Relaxed structures: amorphous Si37Ge21Ag5Se37

A learned potential made each cell by melting and quenching, and DFT then relaxed it at 0 K.

A cell of the glass, with its volume free (Ag4Ge21Se37Si37), relaxed in r2SCAN+rVV10:
99
Lattice="13.3635 0 0 0 13.3635 0 0 0 13.3635" pbc="T T T"
Si 8.868 13.138 0.149
Se 2.193 7.012 0.34
Se 6.229 2.688 0.367
Si 8.429 3.446 0.372
Si 10.011 11.171 0.397
Ge 6.239 8.17 0.525
Ge 5.381 11.907 0.931
Ge 11.814 6.476 1.142
Si 12.803 2.477 1.218
Se 9.577 7.26 1.4
Si 11.987 11.852 1.4
Se 6.087 6.107 1.68
Si 1.701 2.864 1.808
Si 6.415 9.988 2.042
Si 2.313 0.61 2.118
Se 13.257 8.325 2.065
Si 8.679 10.666 2.249
Si 12.046 0.592 2.446
Se 8.261 13.057 2.408
Ge 11.601 4.295 2.539
Se 9.125 3.843 2.569
Se 4.439 13.32 2.655
Si 12.284 10.24 3.025
Ge 9.993 1.312 3.693
Se 1.481 4.114 3.739
Se 3.589 7.282 3.707
Si 0.621 13.334 3.683
Ge 9.777 7.336 3.808
Ge 10.125 9.755 4.013
Se 0.825 11.063 4.093
Ge 6.037 9.506 4.345
Se 5.274 3.947 4.363
Si 3.344 5.177 4.632
Ge 11.677 5.874 4.715
Ag 0.042 7.682 4.688
Ge 7.57 7.587 4.792
Se 7.034 11.699 5.088
Ag 11.577 3.251 5.17
Si 6.502 5.55 5.498
Si 2.261 8.018 5.563
Se 10.675 12.699 5.556
Se 0.54 1.095 5.756
Si 9.104 11.019 5.784
Se 3.709 12.859 6.011
Si 4.534 8.994 6.157
Si 10.329 1.537 6.433
Ag 2.4 10.412 6.389
Ge 2.924 1.713 6.646
Se 8.058 2.058 6.608
Si 8.176 4.369 6.785
Si 10.446 5.101 6.781
Si 2.903 6.091 6.775
Si 5.079 6.796 6.89
Se 11.979 8.768 6.858
Si 8.223 8.125 7.116
Ge 5.774 12.618 7.369
Si 10.336 7.345 7.568
Se 0.382 3.902 7.831
Se 5.301 10.25 7.94
Se 8.703 10.288 7.913
Ge 0.385 0.07 8.277
Ge 11.726 10.838 8.297
Se 0.934 11.142 8.448
Si 6.717 6.883 8.477
Ge 11.188 0.824 8.639
Si 11.68 4.424 8.695
Si 1.711 5.558 8.71
Se 7.448 4.75 8.931
Se 2.312 1.282 9.274
Se 0.575 7.392 9.472
Se 9.198 13.112 9.592
Ge 4.503 0.106 9.699
Se 10.203 7.403 9.884
Si 10.991 2.711 10.128
Si 12.1 6.182 10.183
Ge 3.79 8.554 10.229
Se 3.031 4.957 10.467
Se 6.147 7.653 10.494
Si 8.807 1.78 10.699
Si 11.977 10.551 10.793
Ge 4.197 11.09 10.76
Se 6.688 11.221 10.977
Ge 6.263 1.608 11.309
Se 12.153 12.824 11.381
Se 0.568 9.921 11.954
Ag 7.792 9.045 12.104
Se 8.484 5.105 12.237
Se 10.342 9.554 12.198
Si 11.778 3.013 12.438
Si 1.667 5.269 12.356
Si 12.534 5.33 12.368
Si 6.744 12.925 12.508
Si 9.728 1.813 12.847
Ge 5.931 5.105 12.769
Ge 4.023 8.353 12.757
Si 0.141 11.914 13.004
Se 1.691 0.233 13.247
Se 3.511 10.797 13.207
Se 2.829 3.499 13.309

A cell of the glass, with its volume free (Ag6Ge21Se37Si37), relaxed in r2SCAN+rVV10:
101
Lattice="13.4739 0 0 0 13.4739 0 0 0 13.4739" pbc="T T T"
Si 12.072 4.986 0.027
Se 3.09 13.465 0.128
Se 12.517 2.725 0.438
Ge 2.697 3.978 0.373
Ge 4.848 8.886 0.799
Si 10.275 13.468 0.781
Se 5.908 1.326 0.909
Si 9.951 11.153 1.252
Si 12.521 12.944 1.263
Se 12.75 6.593 1.357
Si 2.531 1.858 1.463
Ag 4.216 6.387 1.497
Ge 8.869 3.957 1.634
Ge 6.485 4.874 1.555
Se 8.952 7.99 1.72
Si 6.284 10.816 1.759
Ag 1.607 5.697 1.912
Si 9.283 1.568 2.224
Se 12.095 10.827 2.173
Ge 0.728 0.61 2.528
Si 8.382 10.028 2.627
Si 7.093 1.235 2.867
Si 7.596 6.553 2.858
Se 2.718 10.175 2.961
Si 3.908 2.271 3.256
Ge 5.994 3.349 3.428
Si 6.072 12.596 3.402
Se 12.273 3.957 3.83
Se 9.204 5.171 3.791
Ge 2.078 12.34 3.768
Si 2.727 6.598 3.938
Se 6.086 7.926 3.858
Se 10.582 0.815 4.013
Ge 4.106 0.115 4.189
Si 0.186 2.156 4.236
Ag 13.006 9.688 4.615
Ge 2.315 3.007 4.849
Ge 1.95 8.747 4.813
Si 4.786 6.408 5.039
Ge 8.996 10.335 5.038
Si 10.944 2.773 5.321
Se 6.445 11.262 5.353
Se 5.79 4.431 5.596
Se 1.655 5.264 5.669
Ag 9.213 12.862 5.813
Se 7.474 1.626 6.026
Si 12.679 1.511 6.231
Se 1.627 12.198 6.186
Se 8.095 8.471 6.287
Ag 11.164 10.95 6.342
Ge 8.923 3.762 6.403
Se 11.412 6.785 6.521
Si 3.692 13.293 6.522
Si 2.776 1.953 6.93
Ge 3.311 9.373 6.927
Ge 12.608 8.892 7.028
Si 4.501 7.199 7.206
Si 12.051 13.041 7.31
Si 5.706 12.266 7.452
Si 2.936 5.54 7.716
Si 9.743 7.834 7.691
Se 0.601 2.518 7.803
Si 7.585 0.305 7.926
Si 1.312 8.682 8.184
Si 10.018 0.312 8.332
Si 3.848 3.477 8.253
Se 9.894 2.695 8.781
Se 10.915 9.405 8.839
Si 6.129 6.883 8.927
Se 8.444 6.498 9.087
Si 1.354 6.523 9.167
Ge 12.909 0.616 9.409
Se 12.764 5.5 9.37
Si 7.763 2.063 9.503
Si 5.778 3.333 9.545
Ge 5.501 11.182 9.606
Se 7.929 10.903 9.858
Se 1.873 0.054 10.006
Ge 5.162 8.793 10.087
Se 1.199 9.982 10.102
Ge 2.74 2.523 10.225
Se 10.641 12.628 10.273
Se 5.713 5.331 10.661
Se 4.879 1.677 10.954
Si 2.912 8.792 11.066
Ge 11.961 2.334 11.331
Se 2.179 6.613 11.331
Si 13.029 4.466 11.386
Se 7.989 1.676 11.749
Ag 4.627 12.17 11.742
Ge 10.164 0.767 11.967
Si 7.865 10.351 12.042
Si 1.282 2.979 12.146
Si 1.32 0.542 12.235
Se 6.491 8.466 12.263
Se 13.234 12.382 12.604
Se 10.039 10.013 12.686
Se 3.099 10.049 12.966
Ge 5.212 3.576 13.207
Se 9.79 5.039 13.184
Se 6.915 12.034 13.297

A cell of the glass, with its volume free (Ag4Ge21Se37Si37), relaxed in r2SCAN+rVV10:
99
Lattice="13.2899 0 0 0 13.2899 0 0 0 13.2899" pbc="T T T"
Se 5.911 10.766 0.071
Ag 2.033 11.883 0.264
Si 11.316 11.939 0.316
Si 1.018 9.427 0.43
Se 9.416 13.205 0.584
Si 3.895 3.139 0.767
Si 12.641 4.683 0.931
Si 8.991 8.697 1.276
Se 12.43 8.449 1.533
Si 13.266 12.377 1.504
Se 2.564 6.291 1.674
Si 10.849 10.129 1.718
Si 6.867 9.637 1.827
Si 0.418 1.306 1.946
Se 5.736 4.029 1.922
Se 10.63 4.126 1.935
Ag 2.658 9.967 2.234
Se 4.114 12.23 2.165
Si 1.113 4.691 2.457
Ge 2.381 2.565 2.659
Se 9.139 7.086 2.926
Se 5.11 8.432 2.869
Ag 6.589 6.311 3.116
Si 11.999 11.491 3.289
Se 7.612 10.779 3.651
Se 7.33 1.11 3.846
Se 10.669 0.021 3.892
Si 12.41 1.609 3.95
Si 5.942 2.936 3.936
Ge 1.186 8.612 3.998
Si 11.402 3.725 4.12
Si 3.829 12.804 4.273
Si 0.076 5.051 4.525
Ge 8.271 8.584 4.759
Si 0.105 10.538 4.929
Se 12.711 7.16 4.971
Se 7.055 4.595 5.128
Se 3.558 5.593 5.175
Ge 4.347 1.692 5.279
Si 5.06 8.984 5.259
Ge 1.733 12.238 5.272
Se 10.378 9.376 5.548
Ge 9.406 3.855 5.62
Ge 2.921 7.921 5.615
Si 0.49 0.935 5.768
Si 4.778 11.275 5.754
Ag 9.521 11.886 5.86
Si 6.646 0.995 6.117
Si 1.74 4.557 6.124
Ge 2.3 2.307 6.624
Ge 6.846 8.442 6.865
Se 6.706 12.064 6.859
Si 8.703 1.938 6.99
Se 9.655 5.77 7.06
Se 12.088 3.248 7.232
Se 2.966 11.359 7.219
Se 12.7 10.843 7.251
Si 12.295 0.986 7.579
Si 10.102 0.114 7.679
Si 2.197 7.605 7.857
Ge 10.25 10.286 7.877
Se 1.372 5.511 8.227
Se 5.132 4.099 8.311
Ge 5.956 6.458 8.377
Ge 0.322 8.953 8.515
Ge 10.751 4.504 8.849
Si 2.106 1.739 9.034
Se 8.633 3.01 9.096
Se 11.602 7.768 9.192
Se 0.311 0.294 9.311
Ge 3.97 7.556 9.468
Se 3.887 0.463 9.655
Ge 9.201 0.685 9.92
Se 4.78 9.801 10.026
Se 6.932 13.274 10.239
Se 1.397 10.046 10.306
Ge 12.897 4.278 10.462
Si 5.448 3.783 10.551
Ge 6.861 5.782 10.691
Se 8.291 9.293 10.795
Ge 1.809 2.745 11.29
Se 11.547 11.577 11.369
Si 6.331 1.823 11.468
Si 11.705 7.978 11.529
Se 11.654 2.168 11.563
Si 3.424 6.594 11.653
Si 6.198 9.228 11.681
Se 9.04 5.773 11.752
Si 13.032 9.863 11.818
Ge 2.809 0.412 11.882
Si 3.593 4.233 11.929
Si 9.617 1.369 12.192
Ge 12.905 6.042 12.254
Si 9.462 7.977 12.284
Se 5.651 7.081 12.552
Se 7.965 2.785 12.792
Si 1.621 7.222 13.033
Se 4.899 1.117 13.193
Ge 0.056 2.637 13.244

A cell of the glass, with its volume free (Ag6Ge21Se37Si37), relaxed in r2SCAN+rVV10:
101
Lattice="13.4043 0 0 0 13.4043 0 0 0 13.4043" pbc="T T T"
Se 5.994 3.108 0.244
Se 0.199 1.864 0.627
Si 12.655 9.605 0.597
Ge 0.535 11.624 0.694
Si 11.287 4.954 0.756
Si 9.522 3.37 0.918
Ge 1.453 3.886 1.085
Si 7.544 4.626 1.119
Se 4.585 6.492 1.063
Se 4.031 1.111 1.629
Si 3.997 10.536 1.97
Si 7.59 8.733 2.094
Se 12.995 5.035 2.207
Se 9.786 6.092 2.204
Se 2.12 9.542 2.723
Se 7.427 0.936 2.818
Si 11.764 9.442 2.793
Si 1.073 12.674 2.841
Si 3.394 12.661 2.782
Si 0.167 1.381 2.866
Si 9.725 8.309 2.853
Se 10.856 11.622 2.908
Ag 8.194 11.344 3.026
Ge 2.804 4.723 3.137
Ge 9.423 2.326 3.171
Ge 5.989 10.112 3.18
Si 6.647 5.002 3.275
Ag 6.044 7.339 3.413
Ag 2.792 7.221 3.507
Se 4.853 3.634 3.834
Ge 11.493 1.383 4.191
Ge 1.387 2.993 4.256
Ge 8.329 4.013 4.688
Si 6.525 0.656 4.947
Si 12.849 8.816 4.924
Se 0.197 6.675 4.997
Ge 0.26 12.132 5.025
Si 4.274 12.995 5.008
Si 11.297 12.47 5.128
Ge 9.279 8.105 5.177
Si 5.336 9.218 5.296
Ge 12.634 3.204 5.508
Se 4.438 7.133 5.511
Se 8.249 12.621 5.491
Ge 2.872 1.494 5.671
Si 9.582 5.804 5.834
Ge 1.348 10.118 5.783
Si 11.916 5.451 6.027
Si 3.762 10.733 6.111
Se 7.19 2.473 6.345
Si 7.404 9.028 6.411
Si 11.087 9.119 6.446
Se 1.174 0.241 6.962
Si 8.364 11.064 7.173
Ge 10.813 11.381 7.315
Si 0.054 2.261 7.497
Ge 5.396 4.312 7.664
Se 3.818 2.257 7.841
Se 6.979 7.421 8.046
Se 0.397 10.033 8.013
Si 9.026 6.374 8.054
Se 12.434 5.915 8.273
Se 4.197 10.014 8.261
Se 2.747 5.783 8.412
Si 10.961 7.774 8.42
Ge 1.855 3.533 8.68
Se 11.749 1.559 8.814
Se 8.851 4.305 9.1
Si 2.191 9.617 9.331
Si 7.694 11.758 9.259
Se 5.708 12.76 9.757
Ag 11.458 3.977 9.914
Si 6.692 4.001 10.001
Se 9.404 12.959 10.226
Se 7.987 9.761 10.349
Ge 2.255 7.374 10.394
Se 1.678 11.549 10.549
Si 11.491 8.623 10.62
Ge 1.344 2.668 10.948
Se 6.063 6.023 11.05
Se 3.614 1.905 11.19
Ge 12.3 1.917 11.302
Si 13.352 7.32 11.271
Se 9.999 7.219 11.713
Si 7.101 2.342 11.799
Ge 11.79 5.536 11.829
Si 9.046 11.254 11.752
Si 6.257 0.103 11.865
Se 1.543 4.733 12.201
Si 11.264 10.465 12.204
Ag 4.133 4.653 12.295
Se 9.35 2.087 12.427
Ag 3.493 7.749 12.516
Se 12.238 12.569 12.504
Si 2.524 11.702 12.644
Ge 3.991 0.206 12.817
Se 4.269 10.264 13.064
Si 6.575 6.397 13.334
Se 7.328 8.573 13.262
Se 7.583 12.182 13.283
Se 0.717 7.945 13.381

A cell of the glass, with its volume free (Ag4Ge21Se37Si37), relaxed in r2SCAN+rVV10:
99
Lattice="13.2849 0 0 0 13.2849 0 0 0 13.2849" pbc="T T T"
Si 6.119 1.402 0.077
Si 11.781 10.636 0.214
Se 3.6 9.862 0.331
Se 4.505 13.004 0.259
Si 7.851 13.099 0.385
Si 10.184 0.249 0.942
Si 0.123 9.074 0.934
Si 9.98 4.259 0.997
Si 1.656 10.788 1.251
Si 6.305 3.308 1.419
Si 6.115 11.858 1.606
Si 5.641 9.5 1.678
Ag 12.981 2.185 1.789
Se 8.265 5.646 1.763
Se 1.022 4.743 2.146
Se 10.853 11.595 2.097
Si 10.404 2.277 2.202
Se 2.015 1.057 2.365
Se 11.071 7.346 2.624
Se 4.871 6.092 2.785
Se 7.966 2.204 2.85
Si 2.453 3.12 2.918
Si 4.704 3.829 3.074
Si 13.146 8.127 3.08
Se 8.171 9.501 3.215
Se 2.167 11.016 3.483
Se 5.466 13.066 3.484
Ge 1.28 6.339 4.01
Ge 4.632 9.218 4.037
Ge 8.199 5.886 4.185
Si 3.522 7.103 4.343
Ge 11.209 2.582 4.491
Si 6.896 7.965 4.542
Si 0.367 9.974 4.593
Si 10.452 6.575 4.684
Ge 7.737 3.526 4.913
Se 9.67 12.362 5.044
Se 1.877 2.874 5.182
Se 5.38 3.115 5.168
Si 8.047 10.747 5.155
Si 6.01 11.883 5.356
Ge 13.091 1.486 5.61
Ge 11.732 4.79 5.607
Ge 13.257 12.182 5.919
Si 0.861 4.881 5.966
Si 9.476 2.432 6.247
Se 10.513 8.343 6.152
Se 1.114 8.49 6.184
Si 4.326 10.472 6.183
Si 8.263 8.728 6.306
Se 4.309 6.426 6.474
Se 2.349 11.932 6.841
Si 8.888 0.234 6.867
Se 6.585 0.109 7.046
Si 2.588 5.313 7.578
Ge 10.844 3.75 7.664
Ge 13.186 2.857 7.761
Se 7.095 4.542 7.917
Ag 4.476 8.686 7.967
Ge 1.918 9.792 8.211
Si 12.284 12.389 8.243
Se 3.253 3.226 8.337
Se 7.407 8.039 8.364
Se 12.55 10.096 8.55
Ag 5.488 11.182 8.492
Ge 5.668 2.631 8.614
Si 10.019 12.733 8.789
Se 11.875 6.91 9.084
Ge 0.117 0.958 9.298
Ge 10.319 5.193 9.582
Se 2.021 6.318 9.561
Se 4.131 0.021 9.715
Ge 7.913 5.888 9.685
Si 7.034 9.841 9.91
Se 9.798 1.357 10.039
Ge 4.06 7.585 10.309
Si 8.986 11.095 10.26
Si 2.027 0.365 10.579
Ge 12.046 8.763 10.582
Ag 2.538 3.906 10.825
Si 11.901 1.73 11.025
Se 1.42 11.514 11.216
Ge 6.114 6.51 11.322
Ge 5 11.464 11.34
Se 5.822 2.605 11.377
Se 7.501 12.572 11.394
Si 11.034 3.914 11.49
Si 10.297 9.888 11.827
Se 1.865 1.838 12.235
Se 0.604 7.95 12.249
Ge 6.73 8.827 12.241
Se 8.972 3.329 12.442
Si 5.699 4.555 12.691
Ge 3.04 7.42 12.701
Se 9.088 8.207 12.721
Si 0.241 12.157 13.1
Si 12.229 0.859 13.17
Se 3.514 4.809 13.166
Se 11.743 5.274 13.2

A cell of the glass, with its volume free (Ag6Ge21Se37Si37), relaxed in r2SCAN+rVV10:
101
Lattice="13.3972 0 0 0 13.3972 0 0 0 13.3972" pbc="T T T"
Ge 12.781 2.461 0.132
Si 3.915 10.592 0.206
Se 10.585 8.396 0.284
Ge 11.844 6.232 0.614
Se 4.052 12.833 0.687
Se 1.972 9.603 1.094
Se 5.881 7.438 1.151
Se 1.121 0.828 1.267
Si 3.815 3.604 1.359
Si 8.488 1.367 1.632
Ge 1.914 5.079 1.727
Ge 10.305 11.534 1.677
Ge 9.441 3.597 1.805
Si 5.413 9.633 1.75
Se 12.674 11.412 1.833
Se 7.304 10.875 1.855
Si 6.082 3.777 2.096
Ag 3.123 7.3 2.075
Si 9.765 7.943 2.398
Se 6.388 1.514 2.534
Se 11.767 3.205 2.507
Si 2.621 2.024 2.569
Si 7.551 7.071 2.752
Se 11.348 6.464 3.025
Si 9.779 0.089 3.134
Ge 13.356 13.163 3.229
Si 7.831 4.824 3.325
Si 2.123 10.177 3.364
Se 1.464 3.608 3.737
Se 10.142 9.844 3.743
Si 11.632 1.339 3.838
Si 4.379 9.922 3.844
Si 7.865 10.169 3.998
Ge 3.583 0.357 4.265
Se 3.872 6.138 4.604
Se 0.773 8.772 4.591
Ge 1.641 12.143 4.726
Si 7.032 8.123 4.766
Ge 4.989 11.888 5.176
Si 8.872 0.048 5.298
Si 4.741 8.103 5.281
Si 7.338 11.778 5.552
Si 8.367 5.064 5.731
Se 4.278 2.203 5.808
Se 7.875 2.01 5.961
Se 12.41 5.657 5.997
Se 8.823 7.335 5.974
Se 12.284 12.066 5.957
Si 11.544 2.106 6.065
Ag 1.811 0.978 6.278
Si 10.567 4.264 6.38
Si 1.563 10.068 6.376
Si 10.682 0.052 6.781
Ge 2.225 3.625 6.847
Ag 4.664 5.251 6.884
Si 3.694 9.051 7.193
Ge 5.953 0.941 7.25
Si 0.042 2.259 7.468
Se 7.216 10.55 7.523
Si 4.911 11.01 7.511
Si 6.984 4.707 7.652
Se 11.038 9.584 7.714
Si 12.975 4.541 7.916
Si 13.155 10.548 7.921
Ag 8.948 1.987 8.477
Se 2.359 12.784 8.47
Se 10.74 4.452 8.711
Ge 6.446 2.701 8.95
Se 10.153 13.078 8.982
Si 5.461 5.841 9.247
Si 4.276 7.881 9.231
Se 1.135 5.491 9.274
Ge 2.397 3.337 9.356
Si 0.232 12.349 9.422
Si 12.982 1.239 9.604
Si 4.074 11.776 9.614
Ge 7.916 5.258 9.837
Si 10.548 8.954 9.849
Se 8.588 7.795 9.893
Ag 7.818 11.702 9.936
Ge 0.486 9.204 9.971
Ge 4.606 3.795 10.21
Se 5.706 13.234 10.383
Se 5.72 9.273 10.543
Ge 10.823 1.752 10.698
Se 12.185 7.703 10.778
Si 2.519 8.189 10.754
Se 1.319 1.949 10.999
Ag 8.224 2.684 11.046
Si 3.692 10.167 11.295
Se 9.845 10.667 11.257
Se 0.501 11.233 11.398
Ge 8.362 8.875 12.228
Se 2.669 6.656 12.42
Ge 4.842 3.081 12.604
Ge 5.639 0.663 12.707
Se 11.445 0.521 12.795
Ge 0.602 5.083 12.849
Se 8.095 0.455 12.918
Se 10.151 4.63 13.151
Se 6.848 4.227 13.286
